Relaxed crystal structures

Nb9O21(PO4) (C2), relaxed in r2SCAN:
{"group": "I2", "cell": {"a": 15.654, "b": 3.833, "c": 15.655, "beta": 89.99}, "sites": [["Nb", "2a", 0, 0.03, 0], ["Nb", "4c", 0.1091, -0.0068, 0.2182], ["Nb", "4c", 0.7819, 0.9804, 0.1091], ["Nb", "4c", 0.3293, 0.9826, 0.1134], ["Nb", "4c", 0.8866, -0.0088, 0.3293], ["P", "2b", 0.5, 0.2371, 0], ["O", "2a", 0, 0.4999, 0], ["O", "4c", 0.053, 0.993, 0.116], ["O", "4c", 0.8841, 0.9892, 0.0529], ["O", "4c", 0.2202, 0.0044, 0.1755], ["O", "4c", 0.8245, 0.9692, 0.2201], ["O", "4c", 0.9892, -0.0032, 0.2803], ["O", "4c", 0.7197, 0.9768, 0.9892], ["O", "4c", 0.1553, -0.0036, 0.3553], ["O", "4c", 0.6447, 0.9776, 0.1553], ["O", "4c", 0.3874, -0.0043, 0.2482], ["O", "4c", 0.7517, 0.9783, 0.3874], ["O", "4c", 0.935, 0.9558, 0.4494], ["O", "4c", 0.5506, 0.0183, 0.935]]}

Nb9O21(PO4) (C2), relaxed in r2SCANh:
{"group": "I2", "cell": {"a": 15.608, "b": 3.822, "c": 15.609, "beta": 89.99}, "sites": [["Nb", "2a", 0, 0.03, 0], ["Nb", "4c", 0.1092, -0.0081, 0.2181], ["Nb", "4c", 0.782, 0.979, 0.1092], ["Nb", "4c", 0.3292, 0.9816, 0.1134], ["Nb", "4c", 0.8866, -0.0104, 0.3293], ["P", "2b", 0.5, 0.2356, 0], ["O", "2a", 0, 0.4983, 0], ["O", "4c", 0.0529, 0.9917, 0.1161], ["O", "4c", 0.884, 0.9877, 0.0529], ["O", "4c", 0.2201, 0.003, 0.1755], ["O", "4c", 0.8245, 0.9678, 0.22], ["O", "4c", 0.9891, -0.0046, 0.2804], ["O", "4c", 0.7196, 0.9754, 0.9891], ["O", "4c", 0.1553, -0.0048, 0.3552], ["O", "4c", 0.6449, 0.9761, 0.1553], ["O", "4c", 0.3874, -0.0055, 0.2482], ["O", "4c", 0.7517, 0.9769, 0.3874], ["O", "4c", 0.935, 0.954, 0.4494], ["O", "4c", 0.5507, 0.0172, 0.935]]}

Nb2O5 (C2), relaxed in r2SCAN:
{"group": "C2", "cell": {"a": 20.841, "b": 3.811, "c": 23.36, "beta": 105.29}, "sites": [["Nb", "4c", 0.0245, 0.035, 0.0845], ["Nb", "4c", 0.0761, 0.0063, 0.2559], ["Nb", "4c", 0.9436, -0.0062, 0.4333], ["Nb", "4c", 0.1281, -0.0053, 0.4372], ["Nb", "4c", 0.3105, -0.0061, 0.434], ["Nb", "4c", 0.8926, -0.0076, 0.2552], ["Nb", "4c", 0.2592, -0.0075, 0.2568], ["Nb", "4c", 0.8416, -0.005, 0.0842], ["Nb", "4c", 0.2077, -0.005, 0.0852], ["O", "4c", 0.0259, 0.51, 0.0916], ["O", "4c", 0.0815, 0.497, 0.2718], ["O", "4c", 0.9213, 0.4938, 0.443], ["O", "4c", 0.1398, 0.4942, 0.4634], ["O", "4c", 0.3418, 0.4939, 0.4513], ["O", "4c", 0.8703, 0.4927, 0.2665], ["O", "4c", 0.2883, 0.4927, 0.2674], ["O", "4c", 0.8174, 0.4945, 0.0883], ["O", "4c", 0.2339, 0.4945, 0.0886], ["O", "4c", 0.0379, -0.0061, 0.4605], ["O", "4c", 0.2265, -0.0061, 0.446], ["O", "4c", 0.9817, -0.0071, 0.2634], ["O", "4c", 0.1767, -0.007, 0.2693], ["O", "4c", 0.9295, 0.0004, 0.0884], ["O", "4c", 0.1217, 0.0004, 0.0872], ["O", "4c", 0.9243, -0.0065, 0.356], ["O", "4c", 0.0984, -0.0038, 0.3611], ["O", "4c", 0.2943, -0.0066, 0.3566], ["O", "4c", 0.8619, -0.0071, 0.1752], ["O", "4c", 0.0547, 0.0038, 0.1766], ["O", "4c", 0.2392, -0.0071, 0.1762], ["O", "4c", 0.1898, -0.0067, 0.0002], ["O", "2a", 0, 0.0086, 0]]}

Nb2O5 (I-4m2), no spin, relaxed in r2SCAN:
{"group": "I-4m2", "cell": {"a": 20.438, "c": 3.812}, "sites": [["Nb", "8i", 0.1313, 0, 0.0244], ["Nb", "8i", 0.4005, 0, 0], ["Nb", "16j", 0.1351, 0.2663, 0.0007], ["O", "8i", 0.1446, 0, 0.5025], ["O", "8i", 0.4335, 0, 0.5], ["O", "16j", 0.3514, 0.2105, 0.0002], ["O", "8g", 0.0699, 0.0699, 0], ["O", "8g", 0.2062, 0.2062, 0], ["O", "16j", 0.0692, 0.21, 0.0006], ["O", "16j", 0.0687, 0.3477, 0]]}

NbPO5 (P2/m), relaxed in r2SCAN:
{"group": "P2/m", "cell": {"a": 11.646, "b": 5.382, "c": 6.72, "beta": 101.12}, "sites": [["Nb", "1a", 0, 0, 0], ["Nb", "2n", 0.1321, 0.5, 0.373], ["Nb", "1d", 0.5, 0, 0], ["P", "2m", 0.2194, 0, 0.7075], ["P", "2n", 0.4245, 0.5, 0.2802], ["O", "4o", 0.0812, 0.2505, 0.1859], ["O", "4o", 0.2124, 0.2353, 0.5832], ["O", "4o", 0.462, 0.2664, 0.1809], ["O", "2m", 0.1289, 0, 0.8452], ["O", "2n", 0.2979, 0.5, 0.2875], ["O", "2m", 0.3419, 0, 0.854], ["O", "1f", 0, 0.5, 0.5], ["O", "1h", 0.5, 0.5, 0.5]]}

NbPO5 (Pc), no spin, relaxed in r2SCAN:
{"group": "Pc", "cell": {"a": 11.603, "b": 5.281, "c": 13.191, "beta": 100.46}, "sites": [["Nb", "2a", 0, 0.006, 0], ["Nb", "2a", 0.1311, 0.5117, 0.1843], ["Nb", "2a", 0.8685, 0.4984, 0.8113], ["Nb", "2a", 0.4981, -0.0002, -0.0058], ["P", "2a", 0.2155, 0.0107, 0.3518], ["P", "2a", 0.7783, 0.997, 0.6437], ["P", "2a", 0.4256, 0.5079, 0.1377], ["P", "2a", 0.5786, 0.4916, 0.8555], ["O", "2a", 0.0775, 0.2149, 0.1118], ["O", "2a", 0.9273, 0.7791, 0.8853], ["O", "2a", 0.0857, 0.7119, 0.0692], ["O", "2a", 0.916, 0.2798, 0.9236], ["O", "2a", 0.1969, 0.2783, 0.3118], ["O", "2a", 0.794, 0.7319, 0.6881], ["O", "2a", 0.2133, 0.8139, 0.2679], ["O", "2a", 0.777, 0.2006, 0.724], ["O", "2a", 0.464, 0.3093, 0.0663], ["O", "2a", 0.5275, 0.6911, 0.9189], ["O", "2a", 0.4499, 0.774, 0.1018], ["O", "2a", 0.5457, 0.2263, 0.8861], ["O", "2a", 0.1314, 0.9387, 0.4237], ["O", "2a", 0.8685, 0.0562, 0.5752], ["O", "2a", 0.303, 0.4655, 0.1519], ["O", "2a", 0.7062, 0.533, 0.8605], ["O", "2a", 0.3412, 1.0003, 0.4198], ["O", "2a", 0.6557, 0.0019, 0.5697], ["O", "2a", -0.0028, 0.5676, 0.2445], ["O", "2a", 0.5147, 0.4603, 0.2413]]}

NbPO5 (P-1), no spin, relaxed in r2SCAN:
{"group": "P-1", "cell": {"a": 23.24, "b": 5.332, "c": 6.677, "alpha": 90.01, "beta": 101.44, "gamma": 89.14}, "sites": [["Nb", "1a", 0, 0, 0], ["Nb", "1d", 0.5, 0, 0], ["Nb", "2i", 0.0657, 0.498, 0.371], ["Nb", "2i", 0.4343, 0.501, 0.6286], ["Nb", "2i", 0.2494, 0.0026, 0.9948], ["P", "2i", 0.1088, 0.9783, 0.7037], ["P", "2i", 0.3899, 0.0184, 0.293], ["P", "2i", 0.2122, 0.5108, 0.2768], ["P", "2i", 0.2889, 0.4942, 0.7182], ["O", "2i", 0.0351, 0.2897, 0.1535], ["O", "2i", 0.0461, 0.7865, 0.2148], ["O", "2i", 0.4657, 0.7118, 0.8429], ["O", "2i", 0.4547, 0.2133, 0.7851], ["O", "2i", 0.0983, 0.1872, 0.5478], ["O", "2i", 0.1109, 0.7198, 0.6116], ["O", "2i", 0.3989, 0.8043, 0.4449], ["O", "2i", 0.3885, 0.2739, 0.3912], ["O", "2i", 0.2342, 0.2956, 0.1594], ["O", "2i", 0.2235, 0.763, 0.1853], ["O", "2i", 0.2642, 0.7097, 0.8278], ["O", "2i", 0.2735, 0.2418, 0.7995], ["O", "2i", 0.0646, 0.9906, 0.8455], ["O", "2i", 0.4345, 0.0073, 0.1528], ["O", "2i", 0.1502, 0.4798, 0.2956], ["O", "2i", 0.3527, 0.5195, 0.7228], ["O", "2i", 0.1705, 0.0222, 0.8432], ["O", "2i", 0.3282, 0.9827, 0.1492], ["O", "2i", 0.2548, 0.507, 0.491], ["O", "1g", 0, 0.5, 0.5], ["O", "1h", 0.5, 0.5, 0.5]]}

NbPO5 (P1), no spin, relaxed in r2SCAN:
{"group": "P1", "cell": {"a": 6.626, "b": 10.66, "c": 11.509, "alpha": 89.44, "beta": 100.99, "gamma": 89.9}, "sites": [["Nb", "1a", 0, 0.01, 0], ["Nb", "1a", -0.0136, 0.5084, -0.0116], ["Nb", "1a", -0.0053, 0.0033, 0.4945], ["Nb", "1a", -0.0034, 0.5034, 0.4957], ["Nb", "1a", 0.3653, 0.2594, 0.1312], ["Nb", "1a", 0.6265, 0.7606, 0.8598], ["Nb", "1a", 0.3736, 0.7522, 0.1224], ["Nb", "1a", 0.6179, 0.2536, 0.8684], ["P", "1a", 0.2948, 0.2565, 0.4317], ["P", "1a", 0.6964, 0.75, 0.5587], ["P", "1a", 0.2648, 0.7566, 0.4053], ["P", "1a", 0.7264, 0.2503, 0.5851], ["P", "1a", 0.7019, 0.9889, 0.212], ["P", "1a", 0.2841, 0.0193, 0.7777], ["P", "1a", 0.7022, 0.5034, 0.2115], ["P", "1a", 0.2928, 0.5041, 0.7791], ["O", "1a", 0.1466, 0.1396, 0.0897], ["O", "1a", 0.8408, 0.8658, 0.9017], ["O", "1a", 0.193, 0.3919, 0.1021], ["O", "1a", 0.7987, 0.6128, 0.8862], ["O", "1a", 0.1751, 0.64, 0.0474], ["O", "1a", 0.8216, 0.359, 0.9461], ["O", "1a", 0.2171, 0.8898, 0.0603], ["O", "1a", 0.7665, 0.1099, 0.9256], ["O", "1a", 0.3558, 0.2422, 0.3147], ["O", "1a", 0.6354, 0.7649, 0.6756], ["O", "1a", 0.2326, 0.7503, 0.2738], ["O", "1a", 0.7583, 0.2557, 0.7165], ["O", "1a", 0.5465, 0.7503, 0.0094], ["O", "1a", 0.4453, 0.2573, 0.9813], ["O", "1a", 0.5033, 0.746, 0.4545], ["O", "1a", 0.4878, 0.2606, 0.5358], ["O", "1a", 0.8507, 0.9632, 0.1277], ["O", "1a", 0.1392, 0.0434, 0.8638], ["O", "1a", 0.8392, 0.5349, 0.1225], ["O", "1a", 0.15, 0.4704, 0.865], ["O", "1a", 0.8427, 0.5092, 0.3372], ["O", "1a", 0.1533, 0.4972, 0.6525], ["O", "1a", 0.8449, 0.0121, 0.3357], ["O", "1a", 0.1428, 0.9941, 0.6548], ["O", "1a", 0.1682, 0.1459, 0.463], ["O", "1a", 0.8233, 0.8602, 0.5268], ["O", "1a", 0.1839, 0.3797, 0.4432], ["O", "1a", 0.807, 0.6265, 0.5475], ["O", "1a", 0.1668, 0.6469, 0.4602], ["O", "1a", 0.8243, 0.3606, 0.5307], ["O", "1a", 0.1937, 0.8806, 0.4496], ["O", "1a", 0.7977, 0.1268, 0.5401], ["O", "1a", 0.5725, 0.1038, 0.1767], ["O", "1a", 0.4154, 0.9036, 0.8129], ["O", "1a", 0.6184, 0.3713, 0.195], ["O", "1a", 0.3753, 0.6353, 0.797], ["O", "1a", 0.5372, 0.6019, 0.2101], ["O", "1a", 0.4574, 0.4047, 0.7816], ["O", "1a", 0.5802, 0.8714, 0.2277], ["O", "1a", 0.4065, 0.136, 0.7619]]}

NbPO5 (P1), relaxed in r2SCAN:
{"group": "P1", "cell": {"a": 6.626, "b": 10.66, "c": 11.509, "alpha": 89.44, "beta": 100.99, "gamma": 89.9}, "sites": [["Nb", "1a", 0, 0.01, 0], ["Nb", "1a", -0.0136, 0.5084, -0.0116], ["Nb", "1a", -0.0053, 0.0033, 0.4945], ["Nb", "1a", -0.0034, 0.5034, 0.4957], ["Nb", "1a", 0.3653, 0.2594, 0.1312], ["Nb", "1a", 0.6265, 0.7606, 0.8599], ["Nb", "1a", 0.3736, 0.7522, 0.1224], ["Nb", "1a", 0.6179, 0.2536, 0.8683], ["P", "1a", 0.2948, 0.2565, 0.4317], ["P", "1a", 0.6964, 0.75, 0.5587], ["P", "1a", 0.2648, 0.7566, 0.4053], ["P", "1a", 0.7264, 0.2504, 0.585], ["P", "1a", 0.7019, 0.9889, 0.212], ["P", "1a", 0.2841, 0.0193, 0.7777], ["P", "1a", 0.7022, 0.5034, 0.2115], ["P", "1a", 0.2928, 0.5041, 0.7791], ["O", "1a", 0.1466, 0.1396, 0.0897], ["O", "1a", 0.8407, 0.8658, 0.9017], ["O", "1a", 0.193, 0.3919, 0.102], ["O", "1a", 0.7987, 0.6128, 0.8862], ["O", "1a", 0.1751, 0.64, 0.0474], ["O", "1a", 0.8216, 0.359, 0.946], ["O", "1a", 0.217, 0.8898, 0.0603], ["O", "1a", 0.7665, 0.1099, 0.9256], ["O", "1a", 0.3558, 0.2422, 0.3147], ["O", "1a", 0.6355, 0.7649, 0.6756], ["O", "1a", 0.2327, 0.7503, 0.2738], ["O", "1a", 0.7583, 0.2557, 0.7165], ["O", "1a", 0.5465, 0.7503, 0.0094], ["O", "1a", 0.4453, 0.2573, 0.9813], ["O", "1a", 0.5033, 0.746, 0.4545], ["O", "1a", 0.4878, 0.2606, 0.5358], ["O", "1a", 0.8507, 0.9633, 0.1277], ["O", "1a", 0.1393, 0.0434, 0.8638], ["O", "1a", 0.8392, 0.5349, 0.1225], ["O", "1a", 0.15, 0.4704, 0.865], ["O", "1a", 0.8427, 0.5092, 0.3372], ["O", "1a", 0.1533, 0.4973, 0.6525], ["O", "1a", 0.8449, 0.0121, 0.3357], ["O", "1a", 0.1428, 0.9941, 0.6548], ["O", "1a", 0.1682, 0.1459, 0.463], ["O", "1a", 0.8232, 0.8602, 0.5268], ["O", "1a", 0.1839, 0.3797, 0.4432], ["O", "1a", 0.807, 0.6265, 0.5475], ["O", "1a", 0.1667, 0.6469, 0.4602], ["O", "1a", 0.8243, 0.3606, 0.5307], ["O", "1a", 0.1937, 0.8806, 0.4496], ["O", "1a", 0.7977, 0.1268, 0.5401], ["O", "1a", 0.5725, 0.1038, 0.1767], ["O", "1a", 0.4154, 0.9036, 0.8128], ["O", "1a", 0.6184, 0.3713, 0.195], ["O", "1a", 0.3753, 0.6353, 0.797], ["O", "1a", 0.5372, 0.6019, 0.2101], ["O", "1a", 0.4574, 0.4047, 0.7816], ["O", "1a", 0.5802, 0.8714, 0.2277], ["O", "1a", 0.4065, 0.136, 0.7619]]}
